Relaxed structures: amorphous SiO2/HfO2 with an oxide layer of 75% Li and 25% Ag

Each slab has the added oxide between SiO2 below and HfO2 above. Learned potentials melted, quenched and relaxed it. DFT then relaxed only its middle, for up to 12 steps.

A slab (Ag2Hf24Li6O100Si24), relaxed in r2SCAN:
156
Lattice="10.5 0 0 0 10.5 0 0 0 28" pbc="T T F"
O 8.869 8.301 5.383
O 10.175 5.834 5.504
O 0.759 0.532 5.64
O 6.502 7.397 5.63
O 6.655 10.052 5.633
O 0.396 3.266 5.685
O 6.299 2.237 5.769
O 8.28 4 5.784
O 0.887 8.255 5.944
Si 7.415 8.677 6.027
Si 10.03 7.358 6.07
Si 9.808 4.388 6.178
O 5.803 4.938 6.182
Si 6.811 3.659 6.375
Si 0.844 1.93 6.49
Si 6.358 0.833 6.614
Si 0.954 9.727 6.626
Si 6.037 6.415 6.825
O 2.39 1.992 7.053
O 4.859 0.7 7.33
O 2.43 9.941 7.294
O 7.738 0.859 7.512
O 4.779 7.23 7.467
O 9.678 7.114 7.634
O 10.159 9.803 7.648
O 10.222 1.77 7.69
O 7.6 8.695 7.669
Si 3.263 0.778 7.764
O 9.866 4.404 7.793
O 6.827 3.411 7.972
O 7.197 6.24 7.984
Si 9.21 0.554 8.159
Si 8.287 7.394 8.402
O 2.878 5.903 8.534
O 4.265 3.652 8.791
Si 3.914 7.117 8.81
O 1.591 3.851 9.148
Si 5.813 3.424 9.187
Si 10.487 4.104 9.238
O 2.917 8.335 9.287
O 3.143 0.945 9.372
Si 3.025 4.495 9.368
O 8.914 0.365 9.749
O 5.927 1.985 9.918
O 8.521 7.638 9.963
O 10.056 2.778 10.076
O 4.896 6.973 10.101
O 10.046 5.319 10.198
O 6.073 4.571 10.283
O 0.561 8.248 10.584
Si 2.149 8.423 10.721
Si 2.883 0.869 10.958
O 3.491 4.501 10.953
Si 9.57 7.948 11.172
Si 8.671 0.363 11.358
O 2.392 9.888 11.402
Si 5.787 1.687 11.492
O 1.758 1.921 11.461
Si 0.218 2.513 11.546
Si 5.042 4.506 11.536
O 4.338 0.95 11.745
Si 4.563 7.214 11.699
O 2.901 7.384 11.741
O 7.14 0.833 11.837
Si 9.566 5.116 11.786
O 8.951 9.322 11.858
O 9.739 1.33 12.122
O 8.155 4.574 12.124
O 9.716 6.729 12.232
O 5.531 3.12 12.315
O 0.203 3.955 12.307
O 5.198 8.49 12.365
O 5.061 5.83 12.462
Li 3.799 9.567 13.138
Li 7.211 4 13.487
Ag 6.829 9.188 13.617
Ag 5.032 7.474 15.012
O 3.609 9.377 14.982
O 7.093 0.073 15.187
O 7.038 3.531 15.183
Li 2.26 8.011 15.233
Li 5.277 10.315 15.272
Li 8.228 1.924 15.443
Li 5.525 2.489 15.504
O 4.868 1.012 16.651
O 9.052 3.385 16.797
O 1.851 6.009 16.819
O 5.247 6.092 16.754
O 1.658 8.684 16.783
O 8.937 8.691 16.822
O 1.737 0.674 16.918
O 9.003 0.752 16.906
O 1.845 3.503 16.867
O 5.152 3.592 16.923
Hf 7.161 4.512 16.911
O 8.865 5.865 16.854
O 5.45 8.965 16.926
Hf 3.462 9.922 17.053
Hf 7.299 9.896 17.1
Hf 0.114 4.617 17.28
Hf 3.517 4.684 17.343
Hf 0.076 9.883 17.354
Hf 1.839 2.049 18.405
Hf 5.234 2.055 18.363
Hf 8.87 2.087 18.416
O 7.095 3.142 18.41
Hf 8.803 7.23 18.371
Hf 1.81 7.322 18.396
Hf 5.41 7.376 18.375
O 3.55 8.416 18.467
O 7.166 8.411 18.622
O 7.022 0.664 18.722
O 0.115 3.209 18.737
O 0.069 8.425 18.749
O 3.561 0.653 18.838
O 3.525 3.213 18.757
O 0.103 5.893 18.845
O 7.036 5.902 18.781
O 0.082 0.671 18.911
O 3.56 5.935 18.882
O 1.811 1.804 20.513
O 5.315 1.799 20.512
O 8.819 1.803 20.517
O 5.317 7.049 20.522
O 1.815 7.054 20.525
O 8.822 7.052 20.521
O 1.818 4.527 20.721
O 5.314 4.523 20.711
O 8.82 4.526 20.716
O 1.819 9.774 20.713
O 5.32 9.772 20.707
O 8.823 9.775 20.71
Hf 0.07 0.394 20.999
Hf 3.569 0.389 20.993
Hf 7.071 0.39 20.996
Hf 0.069 5.643 21.009
Hf 3.567 5.641 21.008
Hf 7.067 5.64 21.002
Hf 1.816 3.052 22.103
Hf 5.315 3.052 22.098
Hf 8.817 3.054 22.103
Hf 1.819 8.308 22.108
Hf 5.32 8.306 22.103
Hf 8.822 8.306 22.103
O 0.067 1.761 22.474
O 3.565 1.758 22.464
O 7.066 1.759 22.469
O 0.066 4.203 22.535
O 3.569 4.2 22.536
O 7.064 4.2 22.526
O 0.069 7.013 22.483
O 3.569 7.013 22.479
O 7.072 7.01 22.474
O 0.07 9.457 22.531
O 3.572 9.455 22.526
O 7.07 9.452 22.524

A slab (Ag2Hf24Li6O100Si24), relaxed in r2SCAN:
156
Lattice="10.5 0 0 0 10.5 0 0 0 28" pbc="T T F"
O 4.819 0.511 5.465
O 2.461 5.691 5.628
O 5.513 8.206 5.617
O 1.726 8.403 5.732
O 7.354 10.024 5.733
O 10.147 10.12 5.705
O 2.208 0.648 5.793
O 3.628 3.132 5.819
O 5.112 5.533 5.806
O 7.657 6.452 5.77
O 10.402 6.494 5.999
Si 3.611 1.467 6.141
Si 5.764 9.775 6.06
Si 3.704 4.766 6.231
Si 6.106 6.777 6.209
Si 1.202 9.896 6.212
Si 1.471 6.856 6.266
Si 8.765 9.824 6.55
Si 8.962 6.721 6.741
O 8.879 8.307 7.146
O 8.666 0.412 7.739
O 3.866 1.414 7.742
O 5.441 9.821 7.667
O 6.324 6.992 7.814
O 1.096 9.805 7.816
O 8.414 3.063 7.887
O 3.632 4.993 7.852
O 1.766 6.825 7.875
O 8.94 5.704 8.02
Si 7.987 1.631 8.536
Si 5.03 0.634 8.559
O 6.371 1.542 8.609
Si 3.048 6.274 8.697
Si 8.961 4.293 8.817
O 4.09 7.516 8.895
O 0.04 3.918 9.178
Si 5.657 7.368 9.275
O 0.776 1.509 9.415
Li 8.906 8.646 9.372
Si 1.115 10.414 9.356
O 2.845 3.015 9.776
Si 1.189 2.996 9.897
O 6.567 8.587 9.879
O 4.779 0.227 10.032
O 8.481 1.44 10.04
O 7.965 4.323 10.111
O 2.443 5.756 10.108
O 10.413 9.622 10.091
O 2.392 10.145 10.255
O 5.592 6.296 10.495
O 5.525 3.19 10.755
Si 3.926 2.94 11.069
Si 3.685 10.497 11.214
Si 6.94 3.82 11.313
O 8.64 8.651 11.318
O 1.036 3.716 11.386
Si 7.039 8.92 11.442
Si 2.154 4.992 11.517
Si 8.098 1.14 11.584
Si 10 9.511 11.726
O 6.928 0.017 11.769
O 3.589 1.542 11.806
O 3.496 4.206 11.971
O 7.735 2.625 12.149
O 9.459 0.522 12.195
Si 5.783 6.367 12.159
O 4.155 9.396 12.199
O 6.745 5.045 12.333
O 6.535 7.785 12.439
O 1.612 6.016 12.583
O 0.464 8.862 12.727
Li 10.063 3.577 12.827
O 4.566 6.316 13.166
Ag 2.697 8.34 13.425
O 10.064 5.023 13.896
Si 1.007 5.661 14.101
Li 0.378 9.077 14.631
O 2.023 4.491 14.69
O 4.857 3.672 14.805
O 0.91 0.445 14.947
Hf 4.071 5.329 14.892
O 1.263 7.049 14.902
Li 4.006 2.05 15.15
Ag 9.455 1.142 15.222
Li 9.15 5.214 15.416
Li 6.082 3.249 16.321
O 5.317 6.08 16.251
O 5.195 1.538 16.471
O 7.869 1.778 16.534
O 2.647 2.049 16.589
O 8.051 6.002 16.58
O 0.163 8.918 16.606
O 2.886 5.635 16.697
O 2.651 9.029 16.706
O 5.395 9.066 16.659
O 7.915 9.089 16.706
Hf 1.413 0.201 16.826
Hf 1.649 3.842 16.81
O 0.246 5.41 16.935
Hf 6.647 7.425 17.041
Hf 6.555 0.217 17.108
O 0.044 2.778 17.113
Hf 1.369 7.303 17.059
O 5.112 3.785 18.061
O 10.395 0.369 18.196
Hf 4.082 1.991 18.151
Hf 9.065 2.035 18.18
Hf 4.213 5.552 18.243
Hf 9.153 5.711 18.214
Hf 4.031 9.06 18.222
Hf 9.328 9.094 18.18
O 5.268 7.292 18.537
O 10.438 7.354 18.517
O 2.702 0.321 18.615
O 5.237 0.28 18.635
O 2.569 3.856 18.619
O 7.907 0.299 18.709
O 8.302 3.872 18.665
O 2.7 7.322 18.664
O 7.91 7.368 18.712
O 3.858 2.077 20.329
O 9.11 2.078 20.347
O 3.853 5.576 20.328
O 9.105 5.581 20.346
O 3.859 9.09 20.33
O 9.114 9.087 20.347
O 1.328 2.078 20.533
O 6.584 2.08 20.539
O 1.325 5.576 20.529
O 6.58 5.581 20.533
O 1.331 9.079 20.535
O 6.585 9.082 20.538
Hf 2.445 0.329 20.815
Hf 7.7 0.331 20.832
Hf 2.442 3.828 20.812
Hf 7.696 3.83 20.829
Hf 2.44 7.328 20.811
Hf 7.695 7.331 20.83
Hf 5.105 2.079 21.919
Hf 10.362 2.075 21.929
Hf 5.104 5.579 21.917
Hf 10.36 5.576 21.928
Hf 5.108 9.082 21.918
Hf 10.364 9.078 21.93
O 1.012 0.327 22.35
O 3.814 0.334 22.29
O 9.068 0.33 22.308
O 1.007 3.826 22.347
O 3.811 3.831 22.286
O 6.25 3.832 22.347
O 9.064 3.829 22.303
O 1.007 7.324 22.345
O 3.811 7.332 22.28
O 6.25 7.33 22.348
O 9.065 7.33 22.303
O 6.254 0.329 22.352

A slab (Ag2Hf24Li6O100Si24), relaxed in r2SCAN:
156
Lattice="10.5 0 0 0 10.5 0 0 0 28" pbc="T T F"
O 3.032 5.545 5.4
O 1.016 7.548 5.435
O 3.666 2.724 5.477
O 10.329 9.98 5.626
O 8.821 7.913 5.702
O 6.169 8.656 5.825
O 4.324 0.111 5.862
O 1.853 0.997 6.008
O 9.912 2.078 6.122
O 6.963 6.157 6.065
Si 2.386 6.914 6.082
O 3.54 8.05 6.063
Si 10.304 8.427 6.104
Si 3.625 4.202 6.167
Si 3.38 1.358 6.329
Si 0.332 0.782 6.444
Si 7.364 7.682 6.369
Si 4.714 9.126 6.406
O 5.187 4.408 6.534
O 7.902 3.769 6.554
O 10.488 4.592 6.846
Si 6.7 4.818 6.911
Si 9.413 3.357 6.989
O 2.556 3.998 7.39
O 1.871 6.428 7.566
O 10.494 8.426 7.734
Si 1.29 4.928 7.802
O 3.558 1.579 7.936
O 0.295 0.471 8.047
O 7.48 7.823 7.968
O 4.841 9.188 8.008
O 9.469 2.91 8.55
O 6.757 5.049 8.523
Si 10.331 9.633 8.823
O 4.723 3.605 9.15
O 8.771 9.693 9.232
O 0.954 4.495 9.335
Si 4.037 2.126 9.368
Si 7.668 8.511 9.416
Si 4.943 9.825 9.474
O 5.179 0.934 9.704
Si 9.938 3.975 9.739
Si 6.103 4.266 9.796
O 9.138 5.34 10.037
O 6.352 9.262 10.012
O 0.726 9.45 10.153
O 2.848 2.078 10.396
O 7.175 3.176 10.42
O 3.673 9.415 10.398
O 8.053 7.523 10.58
Li 2.147 0.398 10.655
Li 2.45 3.835 10.856
O 5.644 5.295 10.917
Li 6.706 0.515 10.994
O 9.866 3.158 11.108
Si 9.002 6.42 11.293
O 10.495 7.144 11.417
O 8.428 1.129 11.465
Si 8.325 2.753 11.572
O 3.847 7.053 11.581
Si 0.445 8.678 11.616
Si 3.523 8.582 11.843
Si 4.548 5.652 12.106
O 3.377 4.59 12.222
O 1.947 8.837 12.242
O 9.747 9.477 12.314
O 8.413 5.899 12.655
O 7.091 10.067 12.717
Si 8.647 0.11 12.772
O 4.566 9.202 12.864
O 7.957 3.282 12.99
O 5.499 5.919 13.396
Li 2.455 3.863 13.667
Si 5.772 9.95 13.726
O 5.167 0.944 13.871
O 9.187 0.849 14.03
Hf 7.149 4.82 14.018
O 5.889 3.38 14.625
Li 5.357 7.336 14.639
O 3.305 2.804 14.796
Si 4.784 2.203 14.852
O 6.215 8.986 14.877
Ag 2.82 6.996 15.63
O 0.748 2.777 15.689
Hf 9.775 1.51 15.885
O 7.571 5.027 15.91
Ag 9.763 4.525 16.09
O 5.069 1.79 16.38
O 1.448 5.229 16.393
O 4.931 7.101 16.365
O 7.993 2.363 16.518
O 0.511 10.484 16.462
Hf 2.583 3.615 16.749
O 8.14 7.612 16.702
O 0.984 7.803 16.694
O 8.281 10.262 16.691
O 4.481 4.425 16.817
O 4.535 9.717 16.901
Hf 6.338 3.431 16.983
Hf 6.284 8.664 17.008
Hf 9.793 8.766 17.132
Li 2.922 8.77 17.47
O 2.716 1.92 17.825
O 9.912 1.863 18.021
Hf 4.585 6.057 18.149
Hf 4.519 0.702 18.154
Hf 8.165 6.172 18.247
Hf 1.119 6.252 18.2
Hf 1.09 0.752 18.28
Hf 8.003 0.993 18.269
O 2.942 7.152 18.385
O 6.259 2.057 18.49
O 6.281 7.258 18.483
O 2.648 4.615 18.623
O 6.5 4.733 18.551
O 9.748 4.861 18.554
O 9.831 7.346 18.592
O 6.406 10.012 18.624
O 2.756 10.075 18.739
O 9.885 9.949 18.765
O 1.068 0.638 20.33
O 4.575 0.64 20.325
O 8.078 0.634 20.334
O 1.064 5.885 20.331
O 4.573 5.885 20.327
O 8.069 5.884 20.33
O 1.068 3.36 20.519
O 4.571 3.363 20.52
O 8.069 3.356 20.52
O 1.072 8.613 20.522
O 4.576 8.615 20.51
O 8.078 8.61 20.522
Hf 2.819 4.481 20.812
Hf 6.322 4.481 20.814
Hf 9.817 4.479 20.812
Hf 2.825 9.732 20.808
Hf 6.329 9.732 20.809
Hf 9.825 9.733 20.82
Hf 1.07 1.896 21.911
Hf 4.572 1.897 21.909
Hf 8.071 1.896 21.915
Hf 1.069 7.147 21.911
Hf 4.572 7.15 21.904
Hf 8.071 7.145 21.912
O 2.827 0.608 22.276
O 6.323 0.609 22.278
O 9.825 0.607 22.291
O 2.82 3.049 22.339
O 6.32 3.05 22.344
O 9.819 3.048 22.34
O 2.82 5.86 22.277
O 6.322 5.859 22.283
O 9.819 5.856 22.283
O 2.825 8.299 22.334
O 6.32 8.3 22.334
O 9.822 8.297 22.347

A slab (Ag2Hf24Li6O100Si24), relaxed in r2SCAN:
156
Lattice="10.5 0 0 0 10.5 0 0 0 28" pbc="T T F"
O 9.397 2.346 5.329
O 8.346 4.826 5.336
O 0.727 4.237 5.363
Si 9.644 3.925 5.731
O 1.41 1.772 5.799
O 10.32 10.194 5.82
O 6.551 6.678 5.943
O 3.377 3.662 6.007
Si 10.37 1.303 6.115
Si 1.814 3.294 6.209
O 2.364 9.515 6.324
Si 7.235 5.285 6.453
O 4.699 8.564 6.548
O 6.019 4.172 6.598
Si 0.819 9.331 6.775
O 4.219 6.012 6.868
Si 5.361 7.169 6.935
Si 4.443 4.417 6.99
O 0.429 7.787 7.103
O 9.6 4.135 7.318
Si 3.451 9.07 7.452
O 9.992 1.498 7.697
O 1.483 3.366 7.807
O 7.773 5.666 7.962
O 2.749 7.837 8.29
O 0.869 9.965 8.275
Si 0.24 4.218 8.437
O 4.112 3.984 8.515
O 0.948 5.666 8.548
Si 1.226 7.245 8.452
O 5.928 7.349 8.463
O 4.053 10.207 8.455
Si 10.428 0.563 8.95
Si 7.075 6.436 9.217
O 6.405 0.211 9.64
O 9.06 10.458 9.561
Si 4.798 0.302 9.757
O 10.236 3.665 9.845
O 4.429 1.863 9.936
O 0.732 7.755 9.893
Si 3.847 3.348 9.984
O 8.144 7.398 10.014
O 0.784 1.25 10.106
O 6.489 5.414 10.286
O 2.274 3.353 10.354
Si 7.775 0.268 10.53
Si 0.827 2.748 10.626
Ag 7.325 3.514 10.728
O 4.261 10.016 11.067
O 7.999 1.611 11.361
O 4.407 4.087 11.368
Si 8.344 8.025 11.495
Si 0.927 8.05 11.461
O 1.706 9.472 11.63
O 7.691 9.498 11.562
Li 5.795 5.937 11.909
O 9.883 8.137 11.991
O 0.323 2.78 12.147
Si 3.119 9.978 12.209
O 1.8 7.006 12.298
O 7.528 7.104 12.595
O 2.829 0.998 12.73
Li 9.231 1.691 12.817
O 2.169 4.569 12.79
Si 3.773 4.323 12.862
Si 0.858 3.804 13.297
O 3.759 9.022 13.4
O 4.359 5.703 13.463
O 10.183 4.836 13.632
O 3.961 3.032 13.864
Si 2.829 1.856 14.106
Hf 2.533 7.036 14.174
Si 7.602 7.054 14.242
O 8.66 2.859 14.325
O 9.59 0.329 14.438
O 1.413 2.694 14.38
O 1.326 8.542 14.485
O 7.693 5.433 14.605
Li 7.803 1.182 14.656
Si 8.98 4.369 14.689
O 6.258 7.761 14.807
O 8.88 7.759 14.86
O 6.019 0.422 15.027
Hf 4.931 9.248 15.05
Hf 10.173 9.186 15.188
O 3.013 0.796 15.283
Li 10.265 1.916 15.264
O 1.759 5.808 15.53
Ag 5.323 5.33 15.641
O 3.724 7.708 15.864
O 9.746 4.487 16.11
O 0.791 1.704 16.872
Hf 5.945 1 16.956
O 7.355 2.424 17.009
O 0.531 9.705 16.993
O 4.465 9.956 16.964
Hf 0.724 5.357 17.118
Hf 2.354 0.378 17.178
O 7.538 10.071 17.155
O 4.306 2.228 17.38
O 10.315 7.027 17.536
O 4.288 5.501 17.634
Li 9.364 0.174 17.707
Hf 3.862 7.461 17.879
O 1.952 4.039 18.234
O 2.583 9.162 18.395
Hf 0.561 2.598 18.582
Hf 4.12 3.746 18.575
O 9.658 4.184 18.649
O 5.693 8.007 18.609
Hf 0.632 8.385 18.622
Hf 7.893 3.221 18.674
O 2.152 6.712 18.889
Hf 7.267 9.282 18.886
O 2.18 1.277 19.028
O 9.242 1.551 19.032
O 6.041 3.964 19.028
Li 4.356 9.911 19.02
O 5.978 0.484 19.07
O 9.281 9.138 19.062
O 0.555 2.501 20.65
O 4.061 2.497 20.648
O 7.561 2.499 20.649
O 4.061 7.749 20.66
O 0.554 7.752 20.662
O 7.562 7.751 20.661
O 0.562 10.472 20.848
O 4.063 10.47 20.845
O 7.564 10.471 20.848
O 0.564 5.225 20.856
O 4.064 5.223 20.852
O 7.565 5.224 20.853
Hf 2.313 1.086 21.131
Hf 5.814 1.085 21.131
Hf 9.312 1.089 21.134
Hf 2.313 6.338 21.145
Hf 5.815 6.337 21.145
Hf 9.313 6.341 21.148
Hf 0.563 3.749 22.237
Hf 4.064 3.748 22.234
Hf 7.564 3.748 22.236
Hf 0.562 9.005 22.244
Hf 4.063 9.004 22.24
Hf 7.563 9.003 22.243
O 2.312 2.455 22.602
O 5.813 2.454 22.603
O 9.311 2.456 22.608
O 2.31 7.709 22.615
O 5.812 7.708 22.617
O 9.31 7.709 22.623
O 2.317 4.896 22.668
O 5.813 4.895 22.667
O 9.315 4.897 22.669
O 2.314 10.151 22.662
O 5.812 10.151 22.663
O 9.313 10.152 22.665

A slab (Ag2Hf24Li6O100Si24), relaxed in r2SCAN:
156
Lattice="10.5 0 0 0 10.5 0 0 0 28" pbc="T T F"
O 3.067 4.83 5.439
O 4.667 7.1 5.507
O 5.625 4.54 5.559
O 2.52 8.545 5.634
O 5.421 1.825 5.819
O 1.335 2.779 5.848
O 0.708 10.421 5.891
Si 4.436 5.567 5.953
O 0.04 7.7 5.968
O 4.965 9.688 5.951
O 9.241 5.176 6.079
Si 4.02 8.399 6.243
O 3.071 0.876 6.34
O 7.597 3.036 6.318
Si 5.995 3.208 6.423
Si 1.106 8.886 6.351
Si 1.522 1.25 6.454
Si 2.011 4.146 6.481
Si 4.64 0.647 6.585
Si 10.241 6.297 6.746
O 1.077 5.396 6.935
Si 8.636 4.002 7.048
O 4.352 5.691 7.573
O 9.753 3.099 7.79
O 2.792 3.655 7.834
O 5.402 3.393 7.948
O 3.855 8.33 7.873
O 1.115 1.322 7.999
O 1.316 8.785 7.978
O 5.012 0.699 8.169
O 7.817 4.798 8.205
O 9.558 6.74 8.166
Si 4.153 4.334 8.432
Si 10.461 2.067 8.807
Si 2.661 8.774 8.895
Si 8.626 5.834 9.134
Si 4.389 0.435 9.612
O 2.967 10.191 9.583
Ag 7.582 0.341 9.662
O 9.472 1.173 9.678
O 0.783 3.003 9.912
O 2.66 7.566 9.937
O 4.219 4.353 10.056
O 9.584 4.975 10.119
O 7.687 6.745 10.072
O 5.544 9.949 10.246
O 4.273 1.769 10.453
Si 0.359 4.281 10.785
Ag 8.641 8.487 10.803
O 1.579 5.359 10.912
Si 4.224 3.178 11.21
Si 1.921 6.909 11.199
O 0.59 7.721 11.516
Li 6.612 6.358 11.604
Si 5.591 9.61 11.849
O 2.888 3.251 12.122
Li 9.611 1.526 12.223
O 5.507 3.231 12.211
O 5.595 7.968 12.192
O 10.409 3.767 12.289
O 3.01 7.091 12.435
O 6.785 10.469 12.405
O 4.053 9.734 12.451
O 9.382 9.768 12.542
Si 4.086 8.165 12.963
Hf 10.294 8.114 13.302
O 6.668 5.276 13.4
O 9.816 6.098 13.544
Si 2.809 3.828 13.644
Si 5.697 4.064 13.62
Si 0.002 4.646 13.702
O 4.178 4.685 13.86
O 1.625 4.914 13.872
Hf 7.989 10.277 14.021
O 8.727 1.578 14.11
Li 7.995 6.236 14.072
O 1.298 8.772 14.289
O 8.605 8.311 14.525
O 4.219 8.06 14.561
O 2.689 2.656 14.705
O 9.915 3.795 14.904
O 6.03 3.147 14.953
Li 3.346 6.225 14.956
O 6.231 9.924 15.007
Si 5.413 8.66 15.603
O 6.453 7.455 15.693
Li 6.022 5.701 15.86
O 9.806 0.142 15.982
Hf 9.401 2.206 15.976
Hf 0.965 9.521 16.094
O 2.596 0.155 16.299
O 4.236 5.665 16.402
Hf 8.386 7.556 16.43
O 10.41 7.704 16.43
Si 6.063 2.514 16.478
O 7.971 5.632 16.464
Hf 2.704 2.099 16.587
O 7.454 1.636 16.672
O 4.736 1.616 16.779
O 0.735 2.318 16.91
O 4.725 8.982 17.025
O 0.84 5.294 17.232
O 6.113 3.719 17.573
O 7.912 8.88 17.75
O 9.188 3.497 17.886
O 2.795 3.585 18.037
O 1.484 8.92 17.953
Hf 4.185 5.163 18.195
Hf 0.774 7.052 18.185
Hf 4.2 10.457 18.206
Hf 7.851 0.191 18.297
Hf 0.697 3.801 18.348
Hf 7.751 4.896 18.274
Li 0.868 0.106 18.691
O 5.969 0.712 18.819
O 9.568 0.889 18.808
O 2.61 1.004 18.752
O 6.037 5.996 18.786
O 2.617 6.353 18.825
O 9.392 6.351 18.776
O 0.773 4.909 20.416
O 4.27 4.907 20.418
O 7.77 4.908 20.416
O 0.772 10.159 20.415
O 4.27 10.158 20.416
O 7.772 10.158 20.413
O 0.773 2.186 20.609
O 4.272 2.185 20.61
O 7.771 2.185 20.609
O 0.773 7.436 20.61
O 4.272 7.434 20.613
O 7.773 7.435 20.609
Hf 2.522 1.072 20.9
Hf 6.021 1.072 20.898
Hf 9.522 1.073 20.898
Hf 2.521 6.322 20.902
Hf 6.022 6.321 20.901
Hf 9.522 6.322 20.9
Hf 0.773 3.657 21.999
Hf 4.272 3.657 22
Hf 7.772 3.657 21.999
Hf 0.772 8.909 21.999
Hf 4.273 8.908 22
Hf 7.773 8.908 21.997
O 2.523 2.51 22.424
O 6.022 2.512 22.424
O 9.521 2.51 22.423
O 2.519 4.952 22.376
O 6.021 4.953 22.375
O 9.522 4.951 22.372
O 2.522 7.761 22.425
O 6.024 7.763 22.423
O 9.522 7.761 22.424
O 2.52 10.203 22.373
O 6.023 10.203 22.372
O 9.52 10.202 22.37

A slab (Ag2Hf24Li6O100Si24), relaxed in r2SCAN:
156
Lattice="10.5 0 0 0 10.5 0 0 0 28" pbc="T T F"
O 4.816 9.271 5.336
O 5.303 1.534 5.462
O 7.318 10.379 5.547
O 2.946 6.941 5.559
O 1.127 8.597 5.65
O 5.71 4.229 5.763
Si 5.718 0.02 5.909
O 1.994 0.681 5.979
O 5.503 6.865 6.044
O 0.053 6.23 6.126
Si 4.252 7.87 6.051
Si 1.434 7.113 6.245
Si 5.011 2.874 6.344
O 3.381 3.003 6.31
O 7.854 5.862 6.261
O 9.991 10.393 6.253
O 0.699 2.908 6.419
O 8.59 2.023 6.536
Si 6.28 5.552 6.55
Si 1.025 9.971 6.478
Si 8.499 0.38 6.559
Si 2.096 2.129 6.735
Si 9.253 5.872 7.094
Si 9.8 2.844 7.266
O 5.594 0.103 7.532
O 3.852 8.416 7.518
O 9.397 4.352 7.632
O 5.571 2.79 7.888
O 1.685 7.072 7.864
O 1.512 9.627 8.008
O 8.112 10.235 8.002
O 6.005 5.307 8.151
O 2.183 1.842 8.339
O 9.069 6.907 8.357
Si 2.499 8.381 8.4
O 10.091 1.973 8.603
Si 6.66 10.375 8.714
Si 5.738 3.947 9.027
Li 2.674 4.156 9.229
Si 0.964 1.69 9.458
O 6.896 1.119 9.707
O 6.105 9.207 9.707
Li 8.44 7.747 9.756
O 7.063 3.674 9.941
O 4.412 3.969 9.929
Li 0.122 6.592 9.894
O 2.73 8.697 9.939
O 0.966 0.298 10.271
O 1.871 5.415 10.425
O 1.302 2.913 10.455
Si 7.275 2.288 10.724
Ag 4.11 6.03 10.884
Si 2.243 9.967 10.926
Li 4.158 2.224 11.033
O 9.709 7.526 11.207
O 3.372 0.547 11.269
Si 5.979 8.8 11.299
O 8.725 2.134 11.439
Si 1.341 4.262 11.393
O 7.196 7.775 11.431
O 4.641 8.004 11.782
O 6.13 2.163 11.906
O 10.36 4.574 11.922
O 1.843 9.095 12.244
Si 8.575 7.481 12.299
O 6.089 10.061 12.304
O 2.347 3.849 12.634
O 8.282 5.955 12.869
Si 6.259 0.979 13.042
Si 9.042 1.994 13.048
Si 9.491 4.954 13.248
Hf 3.256 8.181 13.269
O 10.305 1.043 13.439
Ag 2.379 1.117 13.428
O 8.607 8.622 13.473
O 7.802 1.05 13.615
O 8.993 3.457 13.74
O 2.415 6.606 14.146
O 5.242 1.317 14.207
Hf 3.011 4.612 14.341
O 4.905 5.248 14.298
O 10.37 5.734 14.314
O 3.241 9.648 14.505
Hf 9.583 9.943 14.543
O 4.871 7.708 15.079
O 0.308 8.638 15.241
O 3.706 3.121 15.577
Si 5.205 6.187 15.585
Hf 0.849 6.757 15.684
O 1.753 4.72 15.925
O 9.001 0.524 16.12
Hf 5.135 1.682 16.168
Hf 3.948 9.11 16.283
O 6.566 6.011 16.424
O 5.84 10.148 16.453
O 3.476 0.557 16.714
O 4.015 5.774 16.703
O 6.96 2.132 16.982
O 2.45 7.841 16.981
O 10.169 5.951 17.071
Si 8.436 1.488 17.297
Hf 3.035 4.014 17.367
O 9.482 2.676 17.737
O 4.496 2.739 17.97
O 4.877 8.222 18.096
O 1.722 2.765 18.203
O 7.633 8.063 18.238
Hf 6.534 9.671 18.245
Hf 10.316 4.505 18.268
Hf 6.927 6.295 18.364
Hf 3.449 6.881 18.493
O 8.151 0.453 18.583
Hf 3.083 1.2 18.586
Li 0.246 1.473 18.738
O 1.846 5.371 18.758
Li 6.212 2.422 18.944
O 1.555 0.127 19.024
O 4.988 0.271 19.029
O 8.493 5.155 18.959
O 5.03 5.603 18.997
O 3.281 1.53 20.608
O 6.777 1.527 20.609
O 10.282 1.526 20.614
O 3.283 6.78 20.616
O 6.779 6.777 20.618
O 10.278 6.776 20.618
O 10.282 4.249 20.809
O 3.276 4.253 20.81
O 6.777 4.252 20.809
O 3.277 9.505 20.813
O 6.78 9.499 20.808
O 10.278 9.501 20.805
Hf 1.528 0.116 21.095
Hf 5.03 0.114 21.096
Hf 8.528 0.115 21.095
Hf 1.529 5.365 21.102
Hf 5.028 5.367 21.103
Hf 8.531 5.366 21.1
Hf 3.278 2.777 22.195
Hf 6.777 2.779 22.193
Hf 10.279 2.78 22.196
Hf 3.278 8.03 22.2
Hf 6.78 8.028 22.2
Hf 10.279 8.032 22.197
O 1.536 1.484 22.568
O 5.03 1.484 22.567
O 8.522 1.487 22.565
O 1.527 3.924 22.628
O 5.025 3.924 22.624
O 8.53 3.926 22.62
O 1.535 6.737 22.572
O 5.029 6.734 22.577
O 8.531 6.736 22.573
O 1.524 9.177 22.622
O 5.03 9.174 22.621
O 8.53 9.178 22.621
